Relaxed surfaces of MnCo2Sn3 (Cmmm)

Miller indices refer to the conventional cell with roughly a = 5.4 Å, b = 8.9 Å, c = 4.4 Å. A slab's termination, or an adsorbate's site, needn't be the most stable one. Unless it was free, the lattice is the bulk crystal's, which may come from another functional.

A (001) slab (8 Co, 4 Mn and 12 Sn atoms), relaxed in RPBE with the first 12 atoms held:
24
Lattice="5.2724 0 0 -0.4432 9.4342 0 0 0 20.9584" pbc="T T F"
Sn 3.713 2.254 5.537
Sn 0.855 6.971 5.537
Mn 2.416 4.683 5.646
Mn -0.442 9.4 5.646
Co 1.101 2.405 6.007
Co 5.025 4.581 6.012
Co 3.516 7.122 6.007
Co 2.168 9.298 6.012
Sn 1.339 0.829 8.116
Sn 1.075 3.888 8.116
Sn 3.753 5.546 8.116
Sn 3.49 8.605 8.116
Co 1.232 2.362 10.323
Co -0.221 4.711 10.326
Mn 2.42 4.687 10.314
Co 3.647 7.079 10.323
Mn -0.438 9.404 10.314
Co 2.194 9.428 10.326
Sn 3.864 2.343 10.395
Sn 1.006 7.06 10.395
Sn 1.332 0.819 12.605
Sn 1.09 3.897 12.619
Sn 3.746 5.536 12.605
Sn 3.505 8.614 12.619

A (001) slab with H added as an adsorbate (8 Co, 1 H, 4 Mn and 12 Sn atoms, net moment 1.5 μB), relaxed in RPBE with the first 12 atoms held:
25
Lattice="5.2724 0 0 -0.4432 9.4342 0 0 0 20.9584" pbc="T T F"
Sn 1.331 0.827 5.834
Sn 1.084 3.901 5.83
Sn 3.746 5.544 5.834
Sn 3.499 8.618 5.83
Mn 0 0 8.116
Co 2.636 0 8.116
Co 1.208 2.359 8.116
Sn 3.844 2.358 8.116
Co -0.222 4.717 8.116
Mn 2.415 4.717 8.116
Sn 0.986 7.076 8.116
Co 3.622 7.076 8.116
Sn 1.314 0.822 10.348
Sn 1.096 3.891 10.303
Sn 3.744 5.547 10.338
Sn 3.479 8.609 10.317
Co 1.109 2.424 12.433
Co -0.205 4.607 12.424
Co 3.564 7.092 12.438
Co 2.173 9.385 12.458
Mn 0.018 0.02 12.766
Mn 2.432 4.73 12.793
Sn 0.899 7.027 12.803
Sn 3.727 2.3 12.9
H 3.297 8.483 13.365

A (001) slab (8 Co, 4 Mn and 12 Sn atoms, net moment 0.2 μB), relaxed in RPBE with the first 12 atoms held:
24
Lattice="5.2724 0 0 -0.4432 9.4342 0 0 0 20.9584" pbc="T T F"
Sn 1.331 0.827 5.834
Sn 1.084 3.901 5.83
Sn 3.746 5.544 5.834
Sn 3.499 8.618 5.83
Mn 0 0 8.116
Co 2.636 0 8.116
Co 1.208 2.359 8.116
Sn 3.844 2.358 8.116
Co -0.222 4.717 8.116
Mn 2.415 4.717 8.116
Sn 0.986 7.076 8.116
Co 3.622 7.076 8.116
Sn 1.311 0.823 10.348
Sn 1.079 3.89 10.303
Sn 3.735 5.543 10.349
Sn 3.483 8.609 10.307
Co 1.075 2.419 12.433
Co 5.03 4.558 12.427
Co 3.503 7.129 12.423
Co 2.15 9.289 12.421
Mn 2.412 4.683 12.811
Mn 4.813 9.391 12.797
Sn 3.686 2.234 12.905
Sn 0.844 6.966 12.893

A (001) slab with OH added as an adsorbate (8 Co, 1 H, 4 Mn, 1 O and 12 Sn atoms, net moment 0.9 μB), relaxed in RPBE with the first 12 atoms held:
26
Lattice="5.2724 0 0 -0.4432 9.4342 0 0 0 20.9584" pbc="T T F"
Sn 1.331 0.827 5.834
Sn 1.084 3.901 5.83
Sn 3.746 5.544 5.834
Sn 3.499 8.618 5.83
Mn 0 0 8.116
Co 2.636 0 8.116
Co 1.208 2.359 8.116
Sn 3.844 2.358 8.116
Co -0.222 4.717 8.116
Mn 2.415 4.717 8.116
Sn 0.986 7.076 8.116
Co 3.622 7.076 8.116
Sn 1.059 3.897 10.282
Sn 3.71 5.543 10.321
Sn 3.52 8.625 10.35
Sn 1.341 0.811 10.364
Co 1.161 2.428 12.376
Co 4.977 4.576 12.368
Co 3.494 7.1 12.428
Co 2.249 9.227 12.633
Mn 2.408 4.624 12.737
Sn 3.803 2.292 12.802
Sn 0.812 6.833 12.78
Mn -0.43 9.373 12.952
O 1.464 0.068 14.282
H 1.584 0.945 14.688

A (001) slab with OH added as an adsorbate (8 Co, 1 H, 4 Mn, 1 O and 12 Sn atoms, net moment 0.9 μB), relaxed in RPBE with the first 12 atoms held:
26
Lattice="5.2724 0 0 -0.4432 9.4342 0 0 0 20.9584" pbc="T T F"
Sn 1.331 0.827 5.834
Sn 1.084 3.901 5.83
Sn 3.746 5.544 5.834
Sn 3.499 8.618 5.83
Mn 0 0 8.116
Co 2.636 0 8.116
Co 1.208 2.359 8.116
Sn 3.844 2.358 8.116
Co -0.222 4.717 8.116
Mn 2.415 4.717 8.116
Sn 0.986 7.076 8.116
Co 3.622 7.076 8.116
Sn 1.327 0.832 10.318
Sn 1.092 3.898 10.343
Sn 3.744 5.536 10.32
Sn 3.511 8.603 10.324
Co 2.66 0.037 12.374
Co 3.713 7.023 12.437
Co 1.192 2.328 12.498
Co 5.001 4.812 12.539
Mn 0.006 0.016 12.736
Sn 3.829 2.315 12.678
Mn 2.481 4.785 12.809
Sn 1.11 7.199 12.855
O 1.056 3.872 13.898
H 0.887 3.705 14.835

A (001) slab with OH added as an adsorbate (8 Co, 1 H, 4 Mn, 1 O and 12 Sn atoms), relaxed in RPBE with the first 12 atoms held:
26
Lattice="5.2724 0 0 -0.4432 9.4342 0 0 0 20.9584" pbc="T T F"
Sn 1.331 0.827 5.834
Sn 1.084 3.901 5.83
Sn 3.746 5.544 5.834
Sn 3.499 8.618 5.83
Mn 0 0 8.116
Co 2.636 0 8.116
Co 1.208 2.359 8.116
Sn 3.844 2.358 8.116
Co -0.222 4.717 8.116
Mn 2.415 4.717 8.116
Sn 0.986 7.076 8.116
Co 3.622 7.076 8.116
Sn 1.073 3.893 10.298
Sn 3.728 5.547 10.331
Sn 3.514 8.615 10.313
Sn 1.302 0.811 10.381
Co 1.122 2.435 12.415
Co 5.013 4.607 12.398
Co 3.499 7.124 12.415
Co 2.195 9.276 12.394
Sn 3.729 2.277 12.807
Mn 2.404 4.681 12.781
Sn 0.844 6.964 12.819
Mn -0.435 9.412 13.107
O 4.778 9.349 14.944
H 3.933 9.056 15.327
